Relaxed structures: amorphous In44Ga34Sn22 oxide

A learned potential made each cell by melting and quenching, and DFT then relaxed it at 0 K.

A cell of the glass, with its volume free (Ga13In17O61Sn8), relaxed in r2SCAN+rVV10:
99
Lattice="10.8055 0 0 0 10.8055 0 0 0 10.8055" pbc="T T T"
Ga 9.357 0.882 0.251
O 2.28 3.955 0.335
O 7.808 5.607 0.318
In 0.1 8.629 0.336
O 5.238 10.432 0.363
Ga 7.907 7.43 0.624
O 0.935 1.879 1.044
O 10.549 4.566 1.163
O 10.122 10.329 1.185
In 6.122 1.402 1.272
O 1.315 6.936 1.303
O 1.877 9.645 1.289
Sn 8.515 3.991 1.359
O 4.702 4.939 1.624
O 4.05 8.239 1.555
O 9.069 2.063 1.664
O 9.424 7.619 1.673
Ga 1.243 3.441 1.97
O 6.613 7.692 1.958
Ga 4.877 6.655 2.119
O 7.362 10.68 2.215
O 6.842 3.201 2.264
In 5.539 9.558 2.395
In 1.022 0.344 2.459
Sn 10.645 6.164 2.627
Sn 2.302 8.18 2.697
O 4.815 0.67 2.855
O 8.829 5.299 3.033
Ga 5.581 4.114 3.249
O 1.362 4.809 3.257
O 1.521 2.189 3.476
Sn 8.469 0.603 3.646
O 3.492 6.889 3.622
O 4.098 3.09 3.668
O 5.83 5.928 3.726
O 0.526 7.756 3.692
In 7.628 7.038 3.754
O 2.438 9.844 3.874
O 10.453 0.061 4.04
Ga 2.606 3.907 4.447
O 9.04 2.363 4.47
Ga 4.874 1.428 4.58
O 5.993 8.338 4.618
O 6.786 1.106 4.932
O 8.244 9.753 4.884
In 0.218 2.039 5.089
O 6.328 3.971 5.135
Sn 4.671 6.8 5.248
O 9.068 7.074 5.212
In 10.184 8.926 5.169
O 4.735 10.53 5.555
O 3.529 5.074 5.69
Sn 2.916 9.714 5.82
Ga 6.521 9.84 5.776
Sn 7.656 2.77 5.917
O 1.546 3.398 5.874
O 4.507 2.364 6.177
O 1.076 9.03 6.362
O 3.597 7.962 6.496
O 9.124 4.044 6.633
Ga 9.411 5.844 6.552
Ga 5.009 4.15 6.671
O 10.604 1.377 6.919
O 0.393 6.044 6.886
O 5.518 6.075 6.94
O 2.393 0.339 7.069
In 1.976 4.699 7.395
O 8.088 1.625 7.509
O 6.774 9.255 7.542
O 9.813 9.04 7.699
O 6.468 3.675 7.838
In 3.783 1.591 7.933
O 8.326 6.499 7.937
In 0.503 10.665 8.033
In 0.79 7.696 8.074
Ga 8.225 8.334 8.221
In 9.8 2.783 8.251
O 3.706 3.771 8.317
In 4.337 7.104 8.405
O 5.547 0.669 8.535
O 2.372 6.324 8.822
O 0.737 3.758 9.004
Sn 6.883 2.058 9.069
In 7.213 5.215 9.115
O 4.428 8.97 9.174
O 1.363 9.311 9.421
Ga 6.076 9.879 9.455
O 10.542 1.246 9.603
O 2.757 1.177 9.729
O 8.376 3.41 9.827
O 5.35 5.921 9.775
O 10.508 7.04 9.806
O 7.501 8.514 9.969
Ga 1.386 2.321 10.14
O 7.641 0.649 10.317
In 0.993 5.517 10.394
O 5.623 2.719 10.524
In 4.266 4.275 10.464
In 3.207 10.019 10.479

A cell of the glass, with its volume free (Ga13In17O63Sn9), relaxed in r2SCAN+rVV10:
102
Lattice="10.8901 0 0 0 10.8901 0 0 0 10.8901" pbc="T T T"
O 10.054 0.754 0.13
O 7.802 2.08 0.1
O 1.921 1.531 0.194
O 8.259 4.956 0.242
O 4.787 2.429 0.297
In 1.335 3.58 0.281
Ga 1.037 7.431 0.673
In 0.798 10.573 0.652
Ga 8.359 0.313 0.76
O 5.219 10.496 0.767
Sn 3.679 0.944 0.988
Ga 3.966 8.75 0.952
Sn 4.716 4.246 1.328
O 10.463 6.271 1.271
O 2.742 7.264 1.258
O 2.728 10.103 1.405
Sn 8.215 3.442 1.584
In 9.126 7.99 1.827
O 10.497 3.492 1.906
O 2.791 3.88 1.905
O 7.076 7.154 1.907
O 0.206 8.785 1.949
O 8.201 9.907 2.104
O 6.412 3.851 2.349
O 8.557 1.627 2.549
O 0.396 0.393 2.704
O 4.712 5.741 2.693
O 4.426 8.618 2.836
In 6.452 9.029 2.803
O 3.72 1.436 2.934
Ga 10.421 5.333 2.916
Ga 10.487 1.977 3.123
In 2.977 6.746 3.202
O 8.663 4.568 3.408
Ga 2.8 2.975 3.552
In 6.713 5.836 3.551
O 9.664 6.996 3.594
Ga 0.407 9.678 3.599
O 1.187 5.477 3.784
In 3.766 10.417 3.932
O 1.154 2.546 4.14
O 5.95 10.547 4.191
In 7.624 0.962 4.298
O 2.063 9.158 4.275
O 7.203 8.006 4.536
O 9.627 2.006 4.901
O 9.977 9.606 4.893
O 3.713 3.739 4.958
O 2.971 6.728 5.263
O 5.911 5.545 5.417
Sn 9.292 7.661 5.41
O 6.77 2.504 5.481
In 8.737 3.915 5.522
O 3.614 0.633 5.641
Ga 1.027 5.596 5.707
Ga 0.439 2.463 5.846
O 8.434 5.929 6.02
O 0.406 7.309 5.986
Ga 2.268 8.355 5.98
O 10.762 4.188 6.098
In 6.385 9.294 6.085
O 7.698 0.144 6.239
In 4.703 2.285 6.178
Sn 4.066 5.343 6.236
O 4.152 8.912 6.455
O 0.759 1.016 6.817
In 9.877 10.69 6.768
O 8.359 8.586 6.882
O 2.233 5.028 7.108
O 1.472 9.44 7.236
Ga 7.434 1.897 7.25
Sn 6.843 5.518 7.301
O 5.202 4.064 7.396
In 2.656 0.275 7.509
O 7.914 3.803 7.53
O 5.003 6.532 7.68
O 9.178 1.555 7.76
O 3.379 2.152 7.862
O 6.273 9.113 8.243
O 6.027 1.582 8.404
O 2.493 7.401 8.473
Sn 4.347 8.293 8.464
O 10.194 7.037 8.59
Ga 0.654 8.408 8.594
O 10.075 9.691 8.574
Ga 2.227 5.615 8.913
O 7.525 6.558 8.855
Sn 8.414 8.567 8.903
O 3.811 10.198 9.082
In 4.605 3.179 9.209
In 9.426 2.166 9.627
In 5.847 10.761 9.601
O 10.545 3.845 9.863
O 2.895 4.219 9.884
Sn 9.832 5.786 10.134
O 7.769 10.21 10.127
O 1.034 5.929 10.311
O 1.031 8.838 10.36
O 5.411 4.917 10.503
O 4.965 7.941 10.461
O 8.728 7.641 10.697
In 6.649 6.538 10.792

A cell of the glass, with its volume free (Ga13In17O61Sn8), relaxed in r2SCAN+rVV10:
99
Lattice="10.7122 0 0 0 10.7122 0 0 0 10.7122" pbc="T T T"
O 5.982 0.149 0.002
O 9.185 6.062 0.007
O 3.258 7.276 0.03
O 4.025 4.697 0.257
O 6.027 7.985 0.254
O 2.08 2.516 0.422
Ga 9.676 1.829 0.508
O 0.324 0.549 0.826
O 1.174 5.256 0.862
Ga 2.128 0.803 1.048
Ga 10.243 9.614 1
In 5.811 3.826 1.133
In 7.818 7.186 1.176
O 8.578 0.141 1.274
Sn 2.661 4.009 1.633
O 6.127 5.849 1.645
In 1.583 7.204 1.617
Sn 4.624 7.297 1.695
O 9.167 3.013 1.853
O 4.31 2.848 2.197
O 3.118 8.484 2.347
In 10.386 4.677 2.491
O 0.311 8.852 2.484
O 2.729 0.454 2.73
O 3.278 5.781 2.672
O 8.709 6.086 2.847
O 8.343 8.59 2.842
In 4.716 0.979 2.897
Ga 7.804 10.348 2.887
O 1.395 3.508 3.099
O 5.973 10.136 3.051
O 6.656 3.631 3.154
O 0.657 6.402 3.386
O 5.648 7.578 3.436
Ga 8.283 2.772 3.619
In 6.679 5.751 3.728
Sn 9.861 7.679 3.819
In 2.079 9.517 3.937
O 8.319 0.968 3.996
O 9.719 3.744 4.404
Ga 2.933 5.866 4.565
Ga 5.7 8.96 4.661
O 4.724 5.254 4.872
O 5.255 1.362 4.952
In 1.132 2.908 5.063
O 0.308 9.006 5.06
O 3.986 9.858 5.227
O 1.623 0.72 5.324
Sn 5.271 3.363 5.287
O 2.698 7.58 5.265
O 3.256 2.85 5.46
O 7.327 2.955 5.513
O 7.345 9.429 5.47
O 9.573 6.83 5.645
O 7.243 5.799 5.704
Ga 3.474 0.99 5.831
O 1.567 5.253 5.83
In 7.448 0.806 5.996
In 8.856 4.511 6.188
O 5.36 7.77 6.238
In 0.846 7.366 6.413
Ga 3.735 8.572 6.657
O 9.338 0.784 6.832
In 0.405 10.411 6.814
O 0.069 3.244 6.891
Ga 5.747 5.98 6.899
In 8.108 8.025 6.894
O 5.355 4.143 7.16
O 2.039 8.992 7.416
O 3.472 0.816 7.646
Ga 0.954 4.75 7.592
O 10.061 8.537 7.697
O 6.348 1.006 7.801
O 8.311 3.383 7.959
O 9.92 5.518 8.068
Ga 9.852 1.974 8.212
O 7.126 6.584 8.204
O 4.552 6.478 8.388
O 0.755 0.992 8.469
In 6.274 2.957 8.55
O 2.369 4.071 8.542
O 1.519 6.551 8.523
O 7.164 9.157 8.55
O 4.46 9.079 8.559
Sn 4.86 0.342 9.069
In 2.436 2.074 9.073
Ga 5.878 7.805 9.073
In 10.257 7.33 9.38
Sn 3.136 5.653 9.483
In 2.485 8.919 9.49
O 8.804 1.128 9.647
O 4.596 2.293 9.623
Sn 8.857 4.506 9.557
O 10.253 3.138 9.893
Sn 7.736 10.256 10.105
O 3.035 0.035 10.304
O 7.095 3.857 10.277
O 0.8 8.469 10.643
O 8.936 8.679 10.675

A cell of the glass, with its volume free (Ga13In17O63Sn9), relaxed in r2SCAN+rVV10:
102
Lattice="10.8575 0 0 0 10.8575 0 0 0 10.8575" pbc="T T T"
O 10.72 1.307 0.256
O 1.496 9.469 0.262
O 3.711 6.264 0.37
In 4.692 10.363 0.47
In 10.182 10.214 0.642
O 8.501 2.737 0.94
O 9.433 8.24 0.98
Ga 2.589 5.015 1.114
O 6.745 7.643 1.158
In 1.668 1.437 1.257
O 9.245 5.635 1.317
O 3.378 3.268 1.406
Ga 10.736 6.867 1.417
O 3.879 8.649 1.426
O 0.882 5.208 1.677
In 10.143 3.736 1.808
Ga 4.766 6.978 1.829
O 5.799 5.27 1.93
In 7.412 1.45 2.042
O 3.323 0.329 2.077
O 6.033 10.533 2.117
O 8.643 10.499 2.144
Sn 2.164 9.3 2.272
Sn 7.613 5.704 2.432
O 0.617 10.605 2.464
O 0.708 2.535 2.719
O 1.033 7.664 2.669
Sn 7.228 8.965 2.735
O 3.428 5.698 2.833
O 5.683 2.167 3.026
In 4.575 3.91 3.163
Ga 4.721 0.627 3.288
O 5.496 7.968 3.416
O 8.421 4.245 3.523
O 8.165 7.276 3.466
In 9.845 -0.001 3.995
In 1.963 6.394 4.072
O 8.233 1.565 4.168
O 2.835 9.272 4.214
Ga 1.376 2.819 4.425
O 0.85 4.626 4.419
O 3.259 2.641 4.502
O 7.957 9.593 4.57
O 5.826 4.613 4.693
O 5.16 10.625 4.824
Ga 4.599 8.734 4.915
O 0.113 9.425 5.04
O 0.488 1.299 5.21
Sn 7.628 3.559 5.249
O 3.751 6.858 5.429
In 8.031 7.575 5.549
In 7.064 0.395 5.596
O 9.787 6.527 5.57
In 1.842 10.384 5.765
O 9.524 3.441 6.08
O 1.293 6.805 6.052
O 6.078 7.877 6.055
Sn 0.03 4.986 6.213
Sn 5.373 5.89 6.217
Ga 10.695 8.105 6.291
O 6.52 2.316 6.383
In 3.631 2.793 6.585
O 7.326 5.26 6.615
O 9.058 0.399 6.689
Ga 10.237 1.81 6.706
O 1.492 3.482 6.706
O 3.846 9.136 6.712
Ga 2.715 7.665 6.922
O 2.628 0.896 7.076
O 4.154 4.678 7.242
O 9.067 8.431 7.176
O 1.19 8.969 7.462
O 6.671 10.563 7.577
In 5.599 8.786 8.081
O 0.042 5.249 8.166
O 5.58 6.652 8.29
Sn 8.674 10.037 8.329
O 4.568 2.002 8.419
O 10.658 1.884 8.472
Ga 3.425 0.476 8.654
In 6.669 1.607 8.682
In 7.074 4.952 8.731
O 2.649 7.239 8.712
In 1.086 3.421 8.823
O 8.047 3.151 8.907
In 3.965 5.699 9.252
O 7.307 8.905 9.447
O 4.259 9.862 9.358
Sn 1.142 8.416 9.469
O 10.245 9.456 9.474
O 8.337 0.633 9.699
O 8.394 6.244 9.65
Ga 10.069 5.529 9.788
O 2.68 4.1 9.901
O 5.47 4.288 9.899
Ga 9.376 2.229 10.046
O 2.823 1.289 10.272
Sn 4.271 2.789 10.444
O 10.491 3.847 10.412
O 0.404 6.811 10.426
Ga 8.047 7.766 10.661
O 5.69 1.383 10.81

A cell of the glass, with its volume free (Ga13In17O61Sn8), relaxed in r2SCAN+rVV10:
99
Lattice="10.7629 0 0 0 10.7629 0 0 0 10.7629" pbc="T T T"
O 10.304 7.621 0.204
O 4.828 7.83 0.247
O 5.709 10.355 0.287
Ga 5.677 1.364 0.667
O 2.036 6.945 0.678
O 8.213 5.319 0.833
O 2.774 9.661 0.864
O 7.348 2.076 1.073
Ga 0.835 10.16 1.077
O 9.655 10.575 1.077
In 3.406 3.624 1.418
O 5.466 4.087 1.377
Ga 10.648 4.401 1.436
In 6.531 8.814 1.621
O 4.162 1.608 1.655
O 9.779 2.8 1.789
Ga 0.529 7.256 1.809
Sn 3.567 7.495 1.879
O 1.546 0.743 2.107
O 1.496 3.774 2.173
O 8.515 8.153 2.207
Ga 3.318 0.075 2.378
O 0.505 8.964 2.478
O 10.296 5.853 2.554
O 3.822 5.609 2.654
O 4.477 9.123 2.696
Sn 8.273 6.251 2.771
O 6.273 6.929 2.872
In 7.996 2.386 3.058
In 9.218 9.885 3.105
O 7.094 10.391 3.053
In 0.497 2.107 3.184
O 7.666 4.447 3.404
O 2.003 7.146 3.384
In 5.526 4.456 3.586
O 9.421 1.245 4.089
O 6.155 2.263 4.069
O 3.578 0.466 4.192
Ga 2.713 5.62 4.323
In 5.554 10.644 4.461
O 3.651 3.965 4.603
Ga 6.378 7.328 4.728
O 8.235 7.107 4.817
In 1.194 8.408 4.817
O 10.403 9.747 4.787
O 1.392 1.99 4.966
O 1.301 4.794 5.342
O 5.649 5.73 5.331
O 5.54 8.765 5.419
Ga 2.288 0.507 5.673
Ga 2.41 3.269 5.85
O 3.022 6.795 5.891
O 2.538 9.48 5.947
Ga 9.706 0.271 5.978
O 0.037 7.192 6.046
In 6.646 2.371 6.069
O 7.735 4.133 6.348
O 5.802 0.557 6.522
O 8.467 9.616 6.519
Sn 8.972 7.668 6.716
Ga 0.304 5.495 6.773
O 0.583 0.354 6.866
O 8.505 1.494 6.871
O 3.057 1.704 6.931
In 4.1 8.497 6.886
Sn 6.334 5.311 7.187
O 5.419 3.481 7.39
O 7.123 7.194 7.387
O 0.328 3.625 7.463
Ga 3.093 5.833 7.451
O 2.868 4.022 7.617
In 9.079 3.36 7.71
O 9.411 5.635 7.755
In 7.166 10.5 7.87
O 4.705 6.461 8.007
O 1.457 5.996 8.37
Sn 4.093 2.5 8.547
O 5.438 9.285 8.49
O 9.764 8.085 8.602
In 1.364 0.499 8.7
O 2.849 8.684 8.732
Sn 1.233 3.909 9.234
O 6.834 5.357 9.28
O 8.471 0 9.45
O 3.377 0.717 9.368
In 6.106 7.405 9.354
In 1.137 7.771 9.532
O 8.482 3.192 9.664
O 0.456 2.069 9.77
In 9.054 6.252 9.837
O 5.646 2.421 9.865
Sn 4.074 9.664 10.049
O 0.541 9.851 9.994
O 3.014 3.546 10.087
Ga 9.274 9.209 10.175
O 0.025 4.917 10.444
O 7.683 8.12 10.46
In 9.271 1.557 10.703
Sn 6.924 3.933 10.759

A cell of the glass, with its volume free (Ga13In17O63Sn9), relaxed in r2SCAN+rVV10:
102
Lattice="10.9529 0 0 0 10.9529 0 0 0 10.9529" pbc="T T T"
O 2.251 0.746 0.057
O 3.081 3.283 0.203
O 7.217 6.386 0.449
O 1.701 5.587 0.463
Sn 6.915 1.2 0.584
O 9.02 4.062 0.711
O 10.274 6.718 0.657
In 5.37 7.232 0.855
O 5.388 9.236 0.857
O 8.903 1.136 1.033
Sn 1.429 2.213 1.262
O 6.374 3.076 1.25
O 4.377 5.508 1.28
Ga 8.628 7.009 1.434
Sn 1.123 7.213 1.507
In 9.953 10.287 1.778
O 8.367 8.756 1.948
In 4.577 3.57 2.06
O 0.678 9.029 2.232
O 0.405 3.759 2.257
O 2.966 7.748 2.328
O 6.509 0.406 2.438
O 0.525 0.846 2.386
O 3.051 2.236 2.493
Ga 9.494 4.224 2.51
In 6.419 9.277 2.678
O 8.719 5.869 2.936
O 5.731 7.312 3.168
O 0.736 6.257 3.346
Ga 2.22 9.259 3.301
O 3.512 10.493 3.327
Ga 4.006 6.542 3.375
O 3.749 4.703 3.591
O 9.214 10.943 3.633
In 1.707 4.467 4.003
In 10.545 1.604 4.11
O 9.252 3.282 4.077
Ga 6.509 0.74 4.241
Sn 3.042 1.226 4.222
O 4.986 1.66 4.647
O 1.446 2.472 4.662
In 8.046 6.553 4.743
O 6.835 9.851 4.809
O 2.969 6.769 4.917
O 9.661 8.156 4.952
O 1.489 9.24 5.008
O 6.828 4.733 5.079
In 0.701 7.291 5.206
O 7.697 1.39 5.447
Ga 7.879 3.234 5.427
Sn 9.112 10.016 5.362
O 10.494 0.47 5.913
O 3.84 3.622 6.05
O 1.007 5.063 6.019
O 2.893 0.704 6.156
Ga 5.45 4.476 6.328
O 9.368 5.898 6.343
O 7.298 7.532 6.395
O 4.367 8.844 6.445
Ga 3.587 7.158 6.557
Sn 6.311 9.26 6.809
In 4.618 1.67 6.872
In 2.468 9.807 6.907
O 8.925 3.085 6.955
O 6.273 2.986 7.11
Sn 10.386 4.36 7.094
O 4.895 6.039 7.171
O 1.854 7.698 7.208
O 8.252 10.085 7.187
In 2.414 3.814 7.455
Ga 0.05 1.058 7.572
O 0.616 2.794 7.628
O 5.862 0.15 7.665
Ga 8.518 6.858 7.75
In 7.617 1.492 7.867
O 0.867 10.466 8.189
O 3.402 2.258 8.47
O 9.785 7.982 8.525
O 7.455 5.732 8.716
O 6.285 8.378 8.658
O 9.543 0.977 8.758
O 2.292 5.366 8.786
Ga 5.729 6.475 8.819
O 10.466 5.321 8.854
In 0.808 7.021 8.882
O 3.333 10.014 9.036
In 9.084 9.804 9.257
O 5.245 4.643 9.628
In 5.318 9.899 9.803
O 7.731 2.462 9.865
O 4.326 7.077 9.954
Sn 1.581 10.075 10.067
Ga 3.608 1.769 10.171
O 7.385 10.607 10.162
Ga 9.504 1.929 10.435
Sn 3.466 5.228 10.415
O 1.522 8.121 10.507
O 5.148 0.946 10.614
O 0.241 2.665 10.584
In 7.137 4.418 10.559
O 10.589 10.228 10.697
In 10.823 4.744 10.841
